Relaxed surfaces of NiSi2 (Fm-3m)

Miller indices refer to the conventional cell with roughly a = 5.4 Å. A slab's termination, or an adsorbate's site, needn't be the most stable one. Unless it was free, the lattice is the bulk crystal's, which may come from another functional.

A (111) slab with H added as an adsorbate (1 H, 9 Ni and 18 Si atoms), relaxed in RPBE with the first 15 atoms held:
28
Lattice="0 6.7108 0 -5.8117 3.3554 0 0 0 21.8887" pbc="T T F"
Si -1.937 1.118 5.868
Si -3.874 4.474 5.868
Si 0 4.474 5.868
Ni 0 0 6.577
Ni -1.937 3.355 6.577
Ni -3.874 6.711 6.577
Si -3.874 2.237 7.3
Si 0 2.237 7.3
Si -1.937 5.592 7.3
Si 0 0 8.907
Si -1.937 3.355 8.907
Si -3.874 6.711 8.907
Ni -3.874 2.237 9.694
Ni 0 2.237 9.694
Ni -1.937 5.592 9.694
Si -1.939 1.12 10.499
Si -3.872 4.475 10.499
Si 0 4.471 10.499
Si -3.876 2.238 12.124
Si 0 2.236 12.124
Si -1.936 5.593 12.124
Ni -1.943 1.122 12.798
Ni -3.869 4.477 12.798
Ni 0 4.467 12.798
Si 0 0 13.613
Si -1.937 3.355 13.57
Si -3.875 6.711 13.57
H -0.001 0 15.119

A (111) slab with CO added as an adsorbate (1 C, 9 Ni, 1 O and 18 Si atoms), relaxed in RPBE with the first 15 atoms held:
29
Lattice="0 6.7108 0 -5.8117 3.3554 0 0 0 21.8887" pbc="T T F"
Si -1.937 1.118 5.868
Si -3.874 4.474 5.868
Si 0 4.474 5.868
Ni 0 0 6.577
Ni -1.937 3.355 6.577
Ni -3.874 6.711 6.577
Si -3.874 2.237 7.3
Si 0 2.237 7.3
Si -1.937 5.592 7.3
Si 0 0 8.907
Si -1.937 3.355 8.907
Si -3.874 6.711 8.907
Ni -3.874 2.237 9.694
Ni 0 2.237 9.694
Ni -1.937 5.592 9.694
Si -1.935 1.117 10.506
Si -3.877 4.473 10.506
Si 0 4.476 10.506
Si -0.001 2.282 12.106
Si -1.978 5.57 12.106
Si -3.837 8.925 12.106
Ni -3.897 4.461 12.82
Ni -0.001 4.5 12.82
Ni -1.917 7.816 12.821
Si -0.001 0.001 13.559
Si -1.938 3.355 13.611
Si -3.876 6.71 13.611
C -5.81 10.054 15.415
O -5.806 10.044 16.574

A (111) slab with CO added as an adsorbate (1 C, 9 Ni, 1 O and 18 Si atoms), relaxed in RPBE with the first 15 atoms held:
29
Lattice="0 6.7108 0 -5.8117 3.3554 0 0 0 21.8887" pbc="T T F"
Si -1.937 1.118 5.868
Si -3.874 4.474 5.868
Si 0 4.474 5.868
Ni 0 0 6.577
Ni -1.937 3.355 6.577
Ni -3.874 6.711 6.577
Si -3.874 2.237 7.3
Si 0 2.237 7.3
Si -1.937 5.592 7.3
Si 0 0 8.907
Si -1.937 3.355 8.907
Si -3.874 6.711 8.907
Ni -3.874 2.237 9.694
Ni 0 2.237 9.694
Ni -1.937 5.592 9.694
Si -1.937 1.118 10.496
Si -3.874 4.474 10.496
Si 0 4.474 10.496
Si -3.874 2.237 12.095
Si 0 2.237 12.095
Si -1.937 5.592 12.095
Ni -1.937 1.118 12.822
Ni -3.874 4.474 12.822
Ni 0.001 4.473 12.822
Si -5.811 3.355 13.544
Si -1.937 3.355 13.544
Si -3.874 6.711 13.545
C -1.503 1.067 18.025
O -0.39 1.294 18.111

A (111) slab with CO added as an adsorbate (1 C, 9 Ni, 1 O and 18 Si atoms), relaxed in RPBE with the first 15 atoms held:
29
Lattice="0 6.7108 0 -5.8117 3.3554 0 0 0 21.8887" pbc="T T F"
Si -1.937 1.118 5.868
Si -3.874 4.474 5.868
Si 0 4.474 5.868
Ni 0 0 6.577
Ni -1.937 3.355 6.577
Ni -3.874 6.711 6.577
Si -3.874 2.237 7.3
Si 0 2.237 7.3
Si -1.937 5.592 7.3
Si 0 0 8.907
Si -1.937 3.355 8.907
Si -3.874 6.711 8.907
Ni -3.874 2.237 9.694
Ni 0 2.237 9.694
Ni -1.937 5.592 9.694
Si -1.936 1.118 10.482
Si 0 4.474 10.478
Si -3.875 4.479 10.555
Si -3.871 2.367 12.082
Si -5.793 5.616 12.097
Si -1.951 5.612 12.098
Ni -1.937 1.153 12.782
Ni -5.806 7.865 12.777
Ni -3.872 4.524 13.011
Si -1.887 3.344 13.617
Si -0.044 6.701 13.614
Si -3.871 6.882 13.564
C -3.885 5.445 14.835
O -3.902 5.149 15.98

A (110) slab (5 Ni and 10 Si atoms), relaxed in RPBE:
15
Lattice="3.8745 0 0 0 5.4793 0 0 0 21.7289" pbc="T T F"
Si 1.937 1.464 6.949
Si 1.937 4.015 6.949
Ni 0 0 7.044
Si 0 1.375 8.881
Si 0 4.105 8.881
Ni 1.937 2.74 8.999
Ni 0 0 10.864
Si 1.937 1.361 10.864
Si 1.937 4.119 10.864
Ni 1.937 2.74 12.73
Si 0 1.375 12.848
Si 0 4.105 12.848
Ni 0 0 14.685
Si 1.937 1.464 14.78
Si 1.937 4.015 14.78

A (110) slab with H added as an adsorbate (1 H, 10 Ni and 20 Si atoms), relaxed in RPBE with the first 18 atoms held:
31
Lattice="3.8745 5.4793 0 -3.8745 5.4793 0 0 0 21.7289" pbc="T T F"
Si -1.937 4.015 5.699
Si 1.937 4.015 5.699
Si -1.937 6.943 5.699
Si 1.937 6.943 5.699
Ni 0 0 5.794
Ni 0 5.479 5.794
Si 0 1.375 7.631
Si 0 4.105 7.631
Si 0 6.854 7.631
Si 0 9.584 7.631
Ni -1.937 2.74 7.749
Ni 1.937 2.74 7.749
Ni 0 0 9.614
Si -1.937 4.119 9.614
Si 1.937 4.119 9.614
Ni 0 5.479 9.614
Si -1.937 6.84 9.614
Si 1.937 6.84 9.614
Ni -1.925 2.775 11.469
Si 0.044 6.862 11.542
Ni -1.935 8.198 11.53
Si -0.009 1.386 11.557
Si 0.016 4.121 11.594
Si -0.005 9.612 11.626
Ni -0.014 0.075 13.449
Ni -0.007 5.522 13.421
Si -1.927 4.056 13.538
Si 1.949 4.068 13.534
Si 1.905 6.982 13.502
Si -1.822 6.995 13.627
H 0.709 1.149 14.521

A (110) slab with H added as an adsorbate (1 H, 10 Ni and 20 Si atoms), relaxed in RPBE with the first 18 atoms held:
31
Lattice="3.8745 5.4793 0 -3.8745 5.4793 0 0 0 21.7289" pbc="T T F"
Si -1.937 4.015 5.699
Si 1.937 4.015 5.699
Si -1.937 6.943 5.699
Si 1.937 6.943 5.699
Ni 0 0 5.794
Ni 0 5.479 5.794
Si 0 1.375 7.631
Si 0 4.105 7.631
Si 0 6.854 7.631
Si 0 9.584 7.631
Ni -1.937 2.74 7.749
Ni 1.937 2.74 7.749
Ni 0 0 9.614
Si -1.937 4.119 9.614
Si 1.937 4.119 9.614
Ni 0 5.479 9.614
Si -1.937 6.84 9.614
Si 1.937 6.84 9.614
Ni -1.937 2.74 11.476
Ni 1.937 2.74 11.511
Si -0.014 1.382 11.574
Si -0.014 4.097 11.574
Si 0.014 6.862 11.574
Si 0.014 9.576 11.574
Ni 0 0 13.404
Si 1.937 4.148 13.441
Ni 0 5.479 13.404
Si -1.937 6.81 13.441
Si -1.937 4.024 13.531
Si 1.937 6.935 13.531
H 1.937 2.74 14.449

A (110) slab with H added as an adsorbate (1 H, 10 Ni and 20 Si atoms), relaxed in RPBE with the first 18 atoms held:
31
Lattice="3.8745 5.4793 0 -3.8745 5.4793 0 0 0 21.7289" pbc="T T F"
Si -1.937 4.015 5.699
Si 1.937 4.015 5.699
Si -1.937 6.943 5.699
Si 1.937 6.943 5.699
Ni 0 0 5.794
Ni 0 5.479 5.794
Si 0 1.375 7.631
Si 0 4.105 7.631
Si 0 6.854 7.631
Si 0 9.584 7.631
Ni -1.937 2.74 7.749
Ni 1.937 2.74 7.749
Ni 0 0 9.614
Si -1.937 4.119 9.614
Si 1.937 4.119 9.614
Ni 0 5.479 9.614
Si -1.937 6.84 9.614
Si 1.937 6.84 9.614
Ni -1.937 2.755 11.483
Si 0.002 4.077 11.535
Ni -1.937 8.176 11.542
Si -0.002 9.556 11.535
Si -0.031 1.376 11.58
Si 0.031 6.855 11.58
Si 1.937 4.155 13.405
Ni 0.012 5.431 13.361
Si -1.937 6.728 13.441
Ni -0.012 10.911 13.361
Si -1.937 4.058 13.537
Si 1.937 6.894 13.497
H -1.937 7.484 14.761

A (110) slab with CO added as an adsorbate (1 C, 10 Ni, 1 O and 20 Si atoms), relaxed in RPBE with the first 18 atoms held:
32
Lattice="3.8745 5.4793 0 -3.8745 5.4793 0 0 0 21.7289" pbc="T T F"
Si -1.937 4.015 5.699
Si 1.937 4.015 5.699
Si -1.937 6.943 5.699
Si 1.937 6.943 5.699
Ni 0 0 5.794
Ni 0 5.479 5.794
Si 0 1.375 7.631
Si 0 4.105 7.631
Si 0 6.854 7.631
Si 0 9.584 7.631
Ni -1.937 2.74 7.749
Ni 1.937 2.74 7.749
Ni 0 0 9.614
Si -1.937 4.119 9.614
Si 1.937 4.119 9.614
Ni 0 5.479 9.614
Si -1.937 6.84 9.614
Si 1.937 6.84 9.614
Ni -1.938 2.74 11.473
Ni 1.937 2.74 11.473
Si 0 4.106 11.559
Si 0 6.852 11.559
Si 0 1.34 11.659
Si 0 9.619 11.659
Ni 0.001 5.479 13.415
Si -1.879 3.994 13.523
Si 1.88 3.992 13.523
Si -1.88 6.963 13.522
Si 1.88 6.965 13.522
Ni 3.873 5.478 13.646
C 3.872 5.476 15.458
O 3.87 5.474 16.612

A (110) slab with CO added as an adsorbate (1 C, 10 Ni, 1 O and 20 Si atoms), relaxed in RPBE with the first 18 atoms held:
32
Lattice="3.8745 5.4793 0 -3.8745 5.4793 0 0 0 21.7289" pbc="T T F"
Si -1.937 4.015 5.699
Si 1.937 4.015 5.699
Si -1.937 6.943 5.699
Si 1.937 6.943 5.699
Ni 0 0 5.794
Ni 0 5.479 5.794
Si 0 1.375 7.631
Si 0 4.105 7.631
Si 0 6.854 7.631
Si 0 9.584 7.631
Ni -1.937 2.74 7.749
Ni 1.937 2.74 7.749
Ni 0 0 9.614
Si -1.937 4.119 9.614
Si 1.937 4.119 9.614
Ni 0 5.479 9.614
Si -1.937 6.84 9.614
Si 1.937 6.84 9.614
Ni -1.938 2.74 11.485
Ni -1.937 8.219 11.52
Si -0.013 1.399 11.558
Si -0.013 4.08 11.558
Si 0.014 6.878 11.557
Si 0.014 9.56 11.557
Ni 0.001 5.48 13.344
Ni 0 10.957 13.344
Si 1.937 4.196 13.424
Si -1.937 6.761 13.423
Si -1.936 4.071 13.531
Si 1.938 6.887 13.531
C 1.929 2.739 14.803
O 1.916 2.739 15.998
